Relaxed structures: P63/mmc Cd(0001) on Fm-3m Li2O(111)

9 cells of Cd(0001) on 7 of Li2O(111), with [2-1-10] along [2-31]; the film is strained by −4.5% and −4.5% in the plane and +8.0% along its normal. The learned potential PET-MAD placed the film on the substrate, for up to three pairs of terminations. DFT then relaxed up to 6 Å on each side of the interface, with the rest of the substrate held and the rest of the film rigid, and the same atoms of each slab alone.

The interface (Cd45Li98O49), relaxed in r2SCAN+rVV10:
192
Lattice="-1.6139 8.3859 0 -6.4555 -5.5906 0 0 0 44.8" pbc="T T F"
Li -6.454 -3.729 6.513
Li -4.84 -0.934 6.513
Li -1.612 -0.934 6.513
Li -6.454 1.861 6.513
Li -3.226 1.861 6.513
Li -4.84 4.656 6.513
Li -1.612 4.656 6.513
O -4.839 -2.797 7.14
O -6.453 -0.001 7.14
O -3.225 -0.001 7.14
O -8.067 2.794 7.14
O -4.839 2.794 7.14
O -1.611 2.794 7.14
O -3.225 5.589 7.14
Li -6.451 -1.863 7.798
Li -3.223 -1.863 7.798
Li -4.837 0.932 7.798
Li -1.61 0.932 7.798
Li -6.451 3.727 7.798
Li -3.223 3.727 7.798
Li -1.61 6.522 7.798
Li -4.841 -2.798 9.11
Li -6.455 -0.002 9.11
Li -3.227 -0.002 9.11
Li -4.841 2.793 9.11
Li -1.613 2.793 9.11
Li -3.227 5.588 9.11
Li -1.613 8.383 9.11
O -6.451 -1.864 9.767
O -3.223 -1.864 9.767
O -4.837 0.931 9.767
O -1.609 0.931 9.767
O -6.451 3.726 9.767
O -3.223 3.726 9.767
O -1.609 6.522 9.767
Li -6.454 -3.729 10.414
Li -4.84 -0.934 10.414
Li -1.613 -0.934 10.414
Li -6.454 1.862 10.414
Li -3.227 1.862 10.414
Li -4.84 4.657 10.414
Li -1.613 4.657 10.414
Li -6.455 -1.863 11.719
Li -3.228 -1.863 11.719
Li -4.842 0.932 11.719
Li -1.614 0.932 11.719
Li -6.455 3.727 11.719
Li -3.228 3.727 11.719
Li -1.614 6.522 11.719
O -6.455 -3.727 12.378
O -4.842 -0.932 12.378
O -1.614 -0.932 12.378
O -6.455 1.863 12.378
O -3.228 1.863 12.378
O -4.842 4.659 12.378
O -1.614 4.659 12.378
Li -4.842 -2.795 13.037
Li -6.455 0 13.037
Li -3.228 0 13.037
Li 0 0 13.037
Li -4.842 2.795 13.037
Li -1.614 2.795 13.037
Li -3.228 5.591 13.037
Li -6.455 -3.727 14.355
Li -4.842 -0.932 14.355
Li -1.614 -0.932 14.355
Li -6.455 1.863 14.355
Li -3.228 1.863 14.355
Li -4.842 4.659 14.355
Li -1.614 4.659 14.355
O -4.842 -2.795 15.014
O -6.455 0 15.014
O -3.228 0 15.014
O 0 0 15.014
O -4.842 2.795 15.014
O -1.614 2.795 15.014
O -3.228 5.591 15.014
Li -6.455 -1.863 15.672
Li -3.228 -1.863 15.672
Li -4.842 0.932 15.672
Li -1.614 0.932 15.672
Li -6.455 3.727 15.672
Li -3.228 3.727 15.672
Li -1.614 6.522 15.672
Li -4.842 -2.795 16.99
Li -6.455 0 16.99
Li -3.228 0 16.99
Li 0 0 16.99
Li -4.842 2.795 16.99
Li -1.614 2.795 16.99
Li -3.228 5.591 16.99
O -6.455 -1.863 17.649
O -3.228 -1.863 17.649
O -4.842 0.932 17.649
O -1.614 0.932 17.649
O -6.455 3.727 17.649
O -3.228 3.727 17.649
O -1.614 6.522 17.649
Li -6.455 -3.727 18.308
Li -4.842 -0.932 18.308
Li -1.614 -0.932 18.308
Li -6.455 1.863 18.308
Li -3.228 1.863 18.308
Li -4.842 4.659 18.308
Li -1.614 4.659 18.308
Li -6.457 -1.861 19.62
Li -3.228 -1.864 19.618
Li -4.844 0.933 19.623
Li -1.611 0.931 19.62
Li -6.456 3.725 19.623
Li -3.23 3.723 19.619
Li -1.613 6.523 19.623
O -6.471 -3.72 20.297
O -4.84 -0.928 20.264
O -1.612 -0.936 20.264
O -6.455 1.863 20.268
O -3.214 1.872 20.297
O -1.613 4.64 20.297
O -4.846 4.658 20.265
Li -4.856 -2.791 20.926
Li -6.457 -0.004 20.935
Li -3.219 0.009 20.926
Li -0.003 0.002 20.934
Li -4.838 2.797 20.935
Li -1.615 2.793 20.935
Li -3.225 5.574 20.925
Li -1.619 -0.971 22.222
Li -4.813 -0.92 22.227
Li -6.456 1.864 22.242
Li -4.871 4.68 22.228
Li -6.436 -3.741 22.306
Li -3.252 1.855 22.308
Li -1.609 4.679 22.307
O -4.839 -2.793 22.887
O -6.447 0.002 22.889
O -3.23 -0.007 22.884
O -4.849 2.805 22.891
O -3.231 5.592 22.886
O -1.618 8.374 22.886
O -1.616 2.787 23.117
Li -1.624 0.804 23.545
Li -3.229 -1.862 23.586
Li -6.348 -1.811 23.568
Li -4.869 0.924 23.581
Li -6.439 3.709 23.583
Li -3.327 3.797 23.56
Li -1.609 6.548 23.576
Cd -1.627 2.737 25.553
Cd -1.09 -0.057 26.428
Cd -3.743 0.873 26.441
Cd -6.476 1.792 26.414
Cd -4.319 3.639 26.438
Cd -2.191 5.481 26.408
Cd -5.439 -3.766 26.475
Cd -5.956 -1.005 26.489
Cd -3.251 -1.938 26.698
Cd -7.011 0.259 29.208
Cd -2.163 1.208 29.216
Cd -7.548 3.057 29.242
Cd -2.701 3.983 29.239
Cd -6.48 -2.537 29.292
Cd -4.857 2.129 29.262
Cd -4.322 -0.659 29.356
Cd -5.398 4.911 29.408
Cd -3.232 6.787 29.35
Cd -5.397 -3.782 32.181
Cd -3.245 -1.918 32.181
Cd -5.935 -0.986 32.181
Cd -1.093 -0.055 32.181
Cd -3.783 0.877 32.181
Cd -6.473 1.809 32.181
Cd -1.631 2.741 32.181
Cd -4.321 3.672 32.181
Cd -2.169 5.536 32.181
Cd -6.472 -2.545 35.173
Cd -4.32 -0.681 35.173
Cd -7.01 0.251 35.173
Cd -2.168 1.182 35.173
Cd -4.858 2.114 35.173
Cd -7.548 3.046 35.173
Cd -2.706 3.978 35.173
Cd -5.396 4.909 35.173
Cd -3.244 6.773 35.173
Cd -5.396 -3.783 38.166
Cd -3.244 -1.92 38.166
Cd -5.934 -0.988 38.166
Cd -1.092 -0.056 38.166
Cd -3.782 0.876 38.166
Cd -6.472 1.808 38.166
Cd -1.63 2.739 38.166
Cd -4.32 3.671 38.166
Cd -2.168 5.535 38.166

The strained slab of P63/mmc Cd(0001) alone (Cd45), relaxed in r2SCAN+rVV10:
45
Lattice="-1.6139 8.3859 0 -6.4555 -5.5906 0 0 0 25.6" pbc="T T F"
Cd -5.408 -3.817 7.021
Cd -5.949 -1.025 7.043
Cd -1.106 -0.093 7.021
Cd -3.796 0.841 7.025
Cd -6.485 1.772 7.025
Cd -1.644 2.705 7.014
Cd -4.333 3.635 7.013
Cd -2.182 5.501 7.02
Cd -3.257 -1.954 7.066
Cd -6.469 -2.531 9.936
Cd -4.317 -0.666 9.91
Cd -7.008 0.263 9.911
Cd -2.165 1.197 9.896
Cd -4.856 2.128 9.932
Cd -7.545 3.06 9.892
Cd -2.704 3.992 9.89
Cd -5.393 4.922 9.913
Cd -3.24 6.786 9.944
Cd -5.396 -3.798 12.848
Cd -3.244 -1.935 12.848
Cd -5.934 -1.003 12.848
Cd -1.093 -0.071 12.848
Cd -3.782 0.86 12.848
Cd -6.472 1.792 12.848
Cd -1.63 2.724 12.848
Cd -4.32 3.656 12.848
Cd -2.168 5.519 12.848
Cd -6.471 -2.561 15.84
Cd -4.319 -0.698 15.84
Cd -7.009 0.234 15.84
Cd -2.167 1.166 15.84
Cd -4.857 2.097 15.84
Cd -7.547 3.029 15.84
Cd -2.705 3.961 15.84
Cd -5.395 4.893 15.84
Cd -3.243 6.756 15.84
Cd -5.395 -3.8 18.832
Cd -3.243 -1.936 18.832
Cd -5.933 -1.004 18.832
Cd -1.091 -0.073 18.832
Cd -3.781 0.859 18.832
Cd -6.471 1.791 18.832
Cd -1.629 2.723 18.832
Cd -4.319 3.654 18.832
Cd -2.167 5.518 18.832
